Relaxed structures: Pmmn TaNi3(001) on I41md TaAs(101)

4 cells of TaNi3(001) on 4 of TaAs(101), with [1-10] along [1-1-1]; the film is strained by +2.7% and −3.9% in the plane and +0.8% along its normal. The learned potential PET-MAD placed the film on the substrate, for up to three pairs of terminations. DFT then relaxed up to 6 Å on each side of the interface, with the rest of the substrate held and the rest of the film rigid, and the same atoms of each slab alone.

The interface (32 As, 72 Ni and 56 Ta atoms), relaxed in r2SCAN+rVV10:
160
Lattice="1.7187 6.0829 0 -12.031 6.0829 0 0 0 40.32" pbc="T T F"
As -1.741 1.945 7.196
As -10.334 8.028 7.196
As -6.897 8.028 7.196
As -3.459 8.028 7.196
Ta -10.31 5.922 8.497
Ta -6.873 5.922 8.497
Ta -3.435 5.922 8.497
Ta 0.002 5.922 8.497
Ta -3.439 2.355 9.164
Ta -0.001 2.355 9.164
Ta -8.595 8.438 9.164
Ta -5.158 8.438 9.164
As -5.155 4.311 9.68
As -1.717 4.311 9.68
As -10.311 10.394 9.68
As -6.873 10.394 9.68
As -1.719 1.04 10.651
As -10.313 7.123 10.651
As -6.875 7.123 10.651
As -3.438 7.123 10.651
Ta -6.875 4.729 11.673
Ta -3.438 4.729 11.673
Ta 0 4.729 11.673
Ta -8.594 10.812 11.673
Ta 0.001 1.459 12.53
Ta -8.593 7.542 12.53
Ta -5.155 7.542 12.53
Ta -1.718 7.542 12.53
As -5.156 3.331 13.059
As -1.719 3.331 13.059
As -10.312 9.414 13.059
As -6.875 9.414 13.059
As -10.312 6.13 13.883
As -6.875 6.13 13.883
As -3.437 6.13 13.883
As 0 6.13 13.883
Ta -3.438 3.741 14.972
Ta -0.016 3.732 14.954
Ta -6.865 3.772 15.008
Ta -8.588 9.855 14.995
Ta 0.014 0.473 15.808
Ta -1.73 6.544 15.806
Ta -8.579 6.593 15.807
Ta -5.166 6.574 15.809
As -1.737 2.335 16.398
As -10.324 8.447 16.357
As -3.425 8.441 16.38
As -6.86 8.479 16.399
As -3.471 5.111 17.144
As 0.017 5.102 17.091
As -6.901 5.202 17.221
As -8.524 11.26 17.22
Ta -0.026 2.781 18.338
Ta -8.666 8.936 18.283
Ta -5.035 8.978 18.347
Ta -3.447 2.84 18.383
Ta -1.659 5.397 18.964
Ta -10.372 11.58 18.992
Ta -5.17 5.441 19.141
Ta -8.491 5.43 19.356
As -3.411 7.206 19.413
As -6.845 7.589 19.39
As -10.3 7.325 19.478
As -1.79 1.279 19.648
Ni -10.64 9.528 20.631
Ni -1.166 3.7 20.791
Ni -8.066 9.185 20.915
Ni -0.016 1.432 21.116
Ni -6.189 4.523 21.125
Ni -9.062 11.419 21.095
Ni -3.326 8.459 21.201
Ni -2.157 6.058 21.253
Ni -7.197 6.737 21.355
Ni -2.46 1.877 21.845
Ta 0.371 5.421 21.815
Ni -4.671 6.415 21.79
Ta -3.58 4.177 21.896
Ni -8.539 4.913 21.944
Ta -5.783 8.728 21.949
Ta -9.576 7.368 22.019
Ta -0.466 2.655 23.245
Ta -8.829 10.186 23.246
Ni -5.508 3.405 23.44
Ni -1.598 4.927 23.407
Ta -6.551 5.647 23.415
Ni -11.53 6.418 23.362
Ta -2.721 7.245 23.392
Ni -7.66 7.946 23.524
Ni -2.973 3.039 24.13
Ni -0.203 6.814 24.128
Ni 0.818 4.559 24.186
Ni -4.064 5.277 24.166
Ni -9.092 6.03 24.189
Ni -5.181 7.596 24.186
Ni -10.141 8.309 24.242
Ni -6.293 9.838 24.185
Ni -0.036 1.495 25.578
Ni -1.09 3.751 25.58
Ni -6.025 4.52 25.617
Ni -2.149 6.053 25.595
Ni -7.125 6.808 25.627
Ni -3.236 8.34 25.599
Ni -8.201 9.122 25.603
Ni -9.278 11.366 25.582
Ni -2.495 1.87 26.334
Ni -8.51 4.912 26.334
Ni -4.643 6.433 26.334
Ni -10.659 9.474 26.334
Ta -3.568 4.151 26.476
Ta 0.299 5.672 26.476
Ta -9.584 7.193 26.476
Ta -5.717 8.714 26.476
Ta -0.561 2.631 27.826
Ta -6.576 5.672 27.826
Ta -2.709 7.193 27.826
Ta -8.725 10.234 27.826
Ni -5.503 3.392 27.969
Ni -1.636 4.913 27.969
Ni -11.518 6.433 27.969
Ni -7.651 7.954 27.969
Ni -3.033 3.023 28.698
Ni 0.834 4.543 28.698
Ni -4.103 5.281 28.699
Ni -9.048 6.064 28.698
Ni -0.236 6.801 28.699
Ni -5.181 7.585 28.698
Ni -10.118 8.322 28.699
Ni -6.251 9.843 28.699
Ni -0.026 1.502 30.116
Ni -1.091 3.758 30.115
Ni -6.041 4.543 30.116
Ni -2.174 6.064 30.116
Ni -7.107 6.799 30.115
Ni -3.24 8.32 30.115
Ni -8.19 9.105 30.116
Ni -9.255 11.361 30.115
Ni -2.494 1.871 30.814
Ni -8.509 4.913 30.814
Ni -4.642 6.434 30.814
Ni -10.658 9.475 30.814
Ta -3.568 4.153 31.006
Ta 0.299 5.673 31.006
Ta -9.583 7.194 31.006
Ta -5.716 8.715 31.006
Ta -0.558 2.63 32.321
Ta -6.574 5.671 32.321
Ta -2.707 7.192 32.321
Ta -8.722 10.233 32.321
Ni -5.5 3.39 32.483
Ni -1.632 4.911 32.483
Ni -11.515 6.432 32.483
Ni -7.648 7.952 32.483
Ni -3.041 3.026 33.154
Ni 0.827 4.547 33.154
Ni -4.095 5.277 33.154
Ni -9.056 6.067 33.154
Ni -0.228 6.797 33.154
Ni -5.189 7.588 33.154
Ni -10.11 8.318 33.154
Ni -6.243 9.839 33.154

The slab of I41md TaAs(101) alone (32 As and 32 Ta atoms), relaxed in r2SCAN+rVV10:
64
Lattice="1.7187 6.0829 0 -12.031 6.0829 0 0 0 25.6" pbc="T T F"
As -1.741 1.945 6.534
As -10.334 8.028 6.534
As -6.897 8.028 6.534
As -3.459 8.028 6.534
Ta -10.31 5.922 7.835
Ta -6.873 5.922 7.835
Ta -3.435 5.922 7.835
Ta 0.002 5.922 7.835
Ta -3.439 2.355 8.501
Ta -0.001 2.355 8.501
Ta -8.595 8.438 8.501
Ta -5.158 8.438 8.501
As -5.155 4.311 9.018
As -1.717 4.311 9.018
As -10.311 10.394 9.018
As -6.873 10.394 9.018
As -1.719 1.04 9.989
As -10.313 7.123 9.989
As -6.875 7.123 9.989
As -3.438 7.123 9.989
Ta -6.875 4.729 11.011
Ta -3.438 4.729 11.011
Ta 0 4.729 11.011
Ta -8.594 10.812 11.011
Ta 0.001 1.459 11.867
Ta -8.593 7.542 11.867
Ta -5.155 7.542 11.867
Ta -1.718 7.542 11.867
As -5.156 3.331 12.396
As -1.719 3.331 12.396
As -10.312 9.414 12.396
As -6.875 9.414 12.396
As -10.312 6.13 13.22
As -6.875 6.13 13.22
As -3.437 6.13 13.22
As 0 6.13 13.22
Ta -6.875 3.764 14.326
Ta -3.438 3.764 14.326
Ta 0 3.764 14.326
Ta -8.594 9.847 14.326
Ta 0 0.48 15.158
Ta -8.593 6.563 15.158
Ta -5.156 6.563 15.158
Ta -1.719 6.563 15.158
As -1.719 2.365 15.72
As -10.312 8.448 15.72
As -6.875 8.448 15.72
As -3.437 8.448 15.72
As -6.875 5.141 16.509
As -3.438 5.141 16.509
As 0 5.141 16.509
As -8.594 11.224 16.509
Ta -3.437 2.8 17.649
Ta 0 2.8 17.649
Ta -8.593 8.883 17.649
Ta -5.156 8.883 17.649
Ta -8.594 5.705 18.291
Ta -5.156 5.705 18.291
Ta -1.719 5.705 18.291
Ta -10.312 11.788 18.291
As -1.72 1.406 19.045
As -10.313 7.489 19.045
As -6.876 7.489 19.045
As -3.439 7.488 19.045

The strained slab of Pmmn TaNi3(001) alone (72 Ni and 24 Ta atoms), relaxed in r2SCAN+rVV10:
96
Lattice="1.7187 6.0829 0 -12.031 6.0829 0 0 0 25.6" pbc="T T F"
Ni -0.026 1.468 6.78
Ni -1.094 3.74 6.78
Ni -6.042 4.51 6.78
Ni -2.174 6.03 6.78
Ni -7.109 6.781 6.78
Ni -3.242 8.302 6.78
Ni -8.19 9.072 6.78
Ni -9.258 11.343 6.78
Ni -2.493 1.844 7.414
Ni -8.509 4.885 7.414
Ni -4.641 6.406 7.414
Ni -10.657 9.447 7.415
Ta -3.568 4.125 7.64
Ta 0.3 5.645 7.64
Ta -9.583 7.166 7.64
Ta -5.716 8.687 7.64
Ta -0.56 2.603 8.911
Ta -6.575 5.645 8.911
Ta -2.708 7.166 8.911
Ta -8.724 10.207 8.911
Ni -5.501 3.364 9.136
Ni -1.634 4.885 9.135
Ni -11.517 6.405 9.136
Ni -7.65 7.926 9.135
Ni -3.037 2.99 9.833
Ni 0.83 4.51 9.833
Ni -4.099 5.259 9.833
Ni -9.053 6.031 9.833
Ni -0.231 6.78 9.833
Ni -5.186 7.552 9.833
Ni -10.114 8.301 9.833
Ni -6.247 9.821 9.833
Ni -0.022 1.476 11.249
Ni -1.099 3.731 11.249
Ni -6.038 4.517 11.249
Ni -2.171 6.038 11.249
Ni -7.114 6.772 11.249
Ni -3.247 8.293 11.249
Ni -8.186 9.079 11.249
Ni -9.263 11.335 11.249
Ni -2.495 1.843 11.983
Ni -8.51 4.884 11.983
Ni -4.643 6.405 11.983
Ni -10.659 9.447 11.983
Ta -3.568 4.124 12.126
Ta 0.299 5.645 12.126
Ta -9.584 7.165 12.126
Ta -5.717 8.686 12.126
Ta -0.561 2.603 13.475
Ta -6.576 5.645 13.475
Ta -2.709 7.165 13.475
Ta -8.725 10.207 13.475
Ni -5.503 3.365 13.618
Ni -1.635 4.885 13.618
Ni -11.518 6.406 13.618
Ni -7.651 7.927 13.618
Ni -3.033 2.995 14.347
Ni 0.835 4.516 14.347
Ni -4.103 5.253 14.348
Ni -9.048 6.037 14.347
Ni -0.236 6.774 14.348
Ni -5.181 7.557 14.347
Ni -10.118 8.295 14.348
Ni -6.251 9.816 14.348
Ni -0.026 1.474 15.765
Ni -1.091 3.73 15.764
Ni -6.041 4.516 15.765
Ni -2.174 6.036 15.765
Ni -7.107 6.772 15.764
Ni -3.24 8.293 15.764
Ni -8.189 9.078 15.765
Ni -9.255 11.334 15.764
Ni -2.494 1.844 16.463
Ni -8.509 4.886 16.463
Ni -4.642 6.406 16.463
Ni -10.658 9.448 16.463
Ta -3.567 4.125 16.656
Ta 0.3 5.646 16.656
Ta -9.583 7.167 16.656
Ta -5.716 8.688 16.656
Ta -0.558 2.602 17.97
Ta -6.574 5.644 17.97
Ta -2.707 7.165 17.97
Ta -8.722 10.206 17.97
Ni -5.499 3.363 18.132
Ni -1.632 4.883 18.132
Ni -11.515 6.404 18.132
Ni -7.648 7.925 18.132
Ni -3.041 2.998 18.803
Ni 0.827 4.519 18.803
Ni -4.095 5.249 18.804
Ni -9.056 6.04 18.803
Ni -0.227 6.77 18.804
Ni -5.189 7.561 18.803
Ni -10.11 8.291 18.804
Ni -6.243 9.811 18.804

The interface (32 As, 72 Ni and 56 Ta atoms), relaxed in r2SCAN+rVV10:
160
Lattice="1.7187 6.0829 0 -12.031 6.0829 0 0 0 38.4" pbc="T T F"
Ta -10.315 6.217 6.535
Ta -6.877 6.217 6.535
Ta -3.44 6.217 6.535
Ta -0.002 6.217 6.535
Ta -3.437 2.298 7.217
Ta 0 2.298 7.217
Ta -8.594 8.381 7.217
Ta -5.156 8.381 7.217
As -8.594 4.378 7.508
As -5.156 4.378 7.508
As -1.719 4.378 7.508
As -10.312 10.46 7.508
As -1.718 1.131 8.738
As -10.311 7.213 8.738
As -6.874 7.213 8.738
As -3.437 7.213 8.738
Ta -6.875 4.77 9.585
Ta -3.438 4.77 9.585
Ta -0.001 4.77 9.585
Ta -8.594 10.853 9.585
Ta 0.001 1.509 10.562
Ta -8.592 7.592 10.562
Ta -5.155 7.592 10.562
Ta -1.717 7.592 10.562
As -5.156 3.418 11.016
As -1.719 3.418 11.016
As -10.312 9.501 11.016
As -6.875 9.501 11.016
As -10.312 6.13 11.855
As -6.875 6.13 11.855
As -3.437 6.13 11.855
As 0 6.13 11.855
Ta -6.875 3.769 12.952
Ta -3.437 3.769 12.952
Ta 0 3.769 12.952
Ta -8.594 9.851 12.952
Ta -0.018 0.487 13.77
Ta -8.578 6.55 13.779
Ta -5.147 6.553 13.805
Ta -1.735 6.572 13.789
As -1.753 2.36 14.331
As -10.314 8.419 14.263
As -6.848 8.43 14.303
As -3.433 8.447 14.368
As -0.021 5.159 15.129
As -8.598 11.24 15.108
As -6.877 5.141 15.187
As -3.435 5.178 15.213
Ta -8.606 8.854 16.145
Ta 0.018 2.738 16.165
Ta -3.44 2.821 16.322
Ta -5.164 8.854 16.279
Ta -10.303 11.798 16.962
Ta -8.682 5.556 17.068
Ta -5.181 5.672 17.136
Ta -1.67 5.659 17.105
As -6.979 7.462 17.608
As -10.279 7.521 17.667
As -1.692 1.494 17.767
As -3.412 7.524 17.838
As 0.189 4.171 18.201
As -8.854 10.131 18.264
As -7.069 4.036 18.519
As -3.351 4.276 18.524
Ni 0.402 2.263 19.588
Ni -10.435 6.117 19.589
Ni 0.651 6.344 19.739
Ni -1.895 6.737 19.729
Ni -5.54 5.238 19.82
Ni -4.574 2.906 19.922
Ni -6.588 7.541 19.852
Ni -7.497 9.885 19.942
Ni -1.016 4.458 19.963
Ni -9.174 8.03 20.514
Ta -10.317 10.35 20.598
Ta -2.063 2.359 20.667
Ni -3.21 4.828 20.732
Ta -8.024 5.774 20.675
Ta -4.215 7.12 20.735
Ni -5.248 9.436 20.7
Ta -11.192 7.155 21.858
Ni -0.162 3.369 22.094
Ta -5.092 4.114 22.148
Ta -1.154 5.704 22.053
Ta -7.269 8.682 22.101
Ni -8.337 11.006 22.081
Ni -6.156 6.406 22.186
Ni -2.277 7.938 22.191
Ni -9.765 9.086 22.834
Ni -1.518 1.498 22.938
Ni -2.569 3.741 22.917
Ni -7.598 4.55 22.912
Ni 1.255 5.254 22.909
Ni -3.662 6.037 22.925
Ni -8.699 6.799 22.879
Ni -4.779 8.288 22.926
Ni 0.397 2.221 24.287
Ni -4.546 2.988 24.345
Ni -0.674 4.518 24.319
Ni -5.639 5.279 24.342
Ni -10.597 6.063 24.281
Ni -1.758 6.787 24.335
Ni -6.719 7.558 24.332
Ni -7.814 9.851 24.309
Ni -3.166 4.897 25.059
Ni 0.701 6.418 25.059
Ni -9.181 7.939 25.059
Ni -5.314 9.459 25.059
Ta -2.091 2.616 25.201
Ta -8.106 5.658 25.201
Ta -4.239 7.178 25.201
Ta -10.255 10.22 25.201
Ta -5.099 4.137 26.55
Ta -1.232 5.657 26.55
Ta -11.114 7.178 26.55
Ta -7.247 8.699 26.55
Ni -0.158 3.377 26.693
Ni -6.173 6.419 26.693
Ni -2.306 7.94 26.693
Ni -8.322 10.981 26.693
Ni -1.555 1.487 27.423
Ni -2.625 3.745 27.424
Ni -7.571 4.529 27.423
Ni 1.242 5.266 27.424
Ni -3.704 6.05 27.423
Ni -8.641 6.787 27.424
Ni -4.774 8.308 27.424
Ni -9.719 9.091 27.423
Ni 0.386 2.222 28.839
Ni -4.564 3.008 28.841
Ni -0.697 4.529 28.841
Ni -5.629 5.264 28.839
Ni -10.579 6.049 28.841
Ni -1.762 6.785 28.839
Ni -6.712 7.57 28.841
Ni -7.778 9.826 28.839
Ni -3.165 4.898 29.539
Ni 0.702 6.419 29.539
Ni -9.18 7.94 29.539
Ni -5.313 9.461 29.539
Ta -2.09 2.618 29.731
Ta -8.106 5.659 29.731
Ta -4.238 7.18 29.731
Ta -10.254 10.221 29.731
Ta -5.096 4.136 31.046
Ta -1.229 5.657 31.046
Ta -11.112 7.178 31.046
Ta -7.245 8.698 31.046
Ni -0.155 3.376 31.207
Ni -6.17 6.417 31.207
Ni -2.303 7.938 31.207
Ni -8.319 10.979 31.207
Ni -1.563 1.491 31.879
Ni -2.617 3.741 31.879
Ni -7.579 4.532 31.879
Ni 1.25 5.262 31.879
Ni -3.712 6.053 31.879
Ni -8.633 6.783 31.879
Ni -4.766 8.304 31.879
Ni -9.727 9.094 31.879

The slab of I41md TaAs(101) alone (32 As and 32 Ta atoms), relaxed in r2SCAN+rVV10:
64
Lattice="1.7187 6.0829 0 -12.031 6.0829 0 0 0 25.6" pbc="T T F"
Ta -10.315 6.217 6.819
Ta -6.877 6.217 6.819
Ta -3.44 6.217 6.819
Ta -0.002 6.217 6.819
Ta -3.437 2.298 7.502
Ta 0 2.298 7.502
Ta -8.594 8.381 7.502
Ta -5.156 8.381 7.502
As -8.594 4.378 7.792
As -5.156 4.378 7.792
As -1.719 4.378 7.792
As -10.312 10.46 7.792
As -1.718 1.131 9.022
As -10.311 7.213 9.022
As -6.874 7.213 9.022
As -3.437 7.213 9.022
Ta -6.875 4.77 9.869
Ta -3.438 4.77 9.869
Ta -0.001 4.77 9.869
Ta -8.594 10.853 9.869
Ta 0.001 1.509 10.846
Ta -8.592 7.592 10.846
Ta -5.155 7.592 10.846
Ta -1.717 7.592 10.846
As -5.156 3.418 11.3
As -1.719 3.418 11.3
As -10.312 9.501 11.3
As -6.875 9.501 11.3
As -10.312 6.13 12.14
As -6.875 6.13 12.14
As -3.437 6.13 12.14
As 0 6.13 12.14
Ta -6.875 3.769 13.236
Ta -3.437 3.769 13.236
Ta 0 3.769 13.236
Ta -8.594 9.851 13.236
Ta 0 0.5 14.062
Ta -8.593 6.583 14.062
Ta -5.156 6.583 14.062
Ta -1.719 6.583 14.062
As -1.719 2.374 14.634
As -10.313 8.457 14.634
As -6.876 8.457 14.634
As -3.438 8.457 14.634
As -6.875 5.16 15.442
As -3.438 5.16 15.442
As 0 5.16 15.442
As -8.594 11.243 15.442
Ta -3.438 2.811 16.614
Ta -0.001 2.811 16.614
Ta -8.594 8.894 16.614
Ta -5.157 8.894 16.614
Ta -8.592 5.62 17.357
Ta -5.155 5.62 17.357
Ta -1.718 5.62 17.357
Ta -10.311 11.703 17.357
As -1.718 1.417 18.003
As -10.312 7.5 18.002
As -6.874 7.5 18.002
As -3.437 7.5 18.002
As -6.871 4.17 18.738
As -3.434 4.17 18.738
As 0.004 4.17 18.738
As -8.59 10.253 18.738
